Relaxed structures from a DFT study of these cases:
- solid Al(C7H13N)Cl2H (C7H13N has SMILES C1CN2CCC1CC2); molecular crystal, hypothetical packing copied from the Ga analogue
- gaseous Al(C7H13N)Cl2H (C7H13N has SMILES C1CN2CCC1CC2); hypothetical packing copied from the Ga analogue

They can include metastable forms, forms that only their symmetry keeps from distorting, and reference structures, such as a clean host or a free molecule. Many lattices were held, and may come from another functional.

The crystal (Al(C7H13N)Cl2H), relaxed in rev-vdW-DF2 with the lattice free:
{"group": "P2_1/c", "cell": {"a": 5.899, "b": 15.717, "c": 10.697, "beta": 90.28}, "sites": [["Al", "4e", 0.3344, 0.5851, 0.2539], ["C", "4e", 0.0188, 0.0578, 0.7393], ["C", "4e", 0.0246, 0.6546, 0.7514], ["C", "4e", 0.2036, 0.2014, 0.7473], ["C", "4e", 0.3349, 0.1737, 0.6308], ["C", "4e", 0.3385, 0.176, 0.8644], ["C", "4e", 0.3579, 0.0781, 0.8694], ["C", "4e", 0.3887, 0.0778, 0.6408], ["Cl", "4e", 0.1596, 0.6316, 0.4174], ["Cl", "4e", 0.1761, 0.6341, 0.086], ["H", "4e", 0.0365, 0.5315, 0.8514], ["H", "4e", 0.0673, 0.5218, 0.6864], ["H", "4e", 0.1159, 0.67, 0.6648], ["H", "4e", 0.1295, 0.676, 0.8309], ["H", "4e", 0.1754, 0.2294, 0.2458], ["H", "4e", 0.2319, 0.1855, 0.5464], ["H", "4e", 0.2513, 0.1985, 0.9488], ["H", "4e", 0.2577, 0.0513, 0.9465], ["H", "4e", 0.3339, 0.0429, 0.5566], ["H", "4e", 0.397, 0.0936, 0.2408], ["H", "4e", 0.429, 0.5658, 0.8453], ["H", "4e", 0.4652, 0.5569, 0.6187], ["H", "4e", 0.4922, 0.7058, 0.6363], ["H", "4e", 0.4928, 0.2105, 0.6211], ["N", "4e", 0.2682, 0.0385, 0.7506]]}

A free molecule (1 Al, 7 C, 2 Cl, 14 H and 1 N atoms), relaxed in rev-vdW-DF2:
25
pbc="F F F"
H -0.92 -2.552 0.217
H -2.226 -1.436 0.654
H -1.473 1.102 -2.006
H -2.551 0.713 -0.653
H 0.627 -1.998 -1.722
H 0.4 -0.497 -2.636
H -1.797 -1.375 -1.813
H -0.759 -0.277 2.071
H 0.549 -1.394 1.63
H -1.068 1.764 0.829
H 0.012 2.151 -0.526
H 2.017 -0.867 -0.205
H 1.79 0.637 -1.12
H 0.646 1.87 2.914
Cl 3.04 -0.177 2.427
Cl 2.581 2.858 0.581
C -1.194 -1.487 0.272
C -1.514 0.626 -1.013
C 0.327 -0.943 -1.631
C -1.118 -0.852 -1.122
C -0.23 -0.735 1.221
C -0.543 1.337 -0.039
C 1.26 -0.201 -0.644
N 0.479 0.377 0.501
Al 1.665 1.354 1.812

A free molecule (1 Al, 7 C, 2 Cl, 14 H and 1 N atoms), relaxed in rev-vdW-DF2:
25
pbc="F F F"
H -1.406 -2.381 0.373
H -2.39 -0.926 0.613
H -0.959 1.052 -2.206
H -2.372 0.942 -1.141
H 0.564 -2.221 -1.263
H 0.564 -0.987 -2.536
H -1.781 -1.353 -1.844
H -0.707 -0.272 2.14
H 0.443 -1.47 1.513
H -1.161 1.672 0.742
H 0.061 2.222 -0.426
H 2.097 -0.804 -0.15
H 1.694 0.58 -1.185
H 0.613 1.946 2.873
Cl 2.908 -0.243 2.566
Cl 2.696 2.739 0.591
C -1.395 -1.283 0.3
C -1.305 0.683 -1.227
C 0.358 -1.158 -1.468
C -1.108 -0.838 -1.141
C -0.293 -0.708 1.219
C -0.508 1.347 -0.082
C 1.265 -0.25 -0.607
N 0.474 0.374 0.51
Al 1.649 1.336 1.835
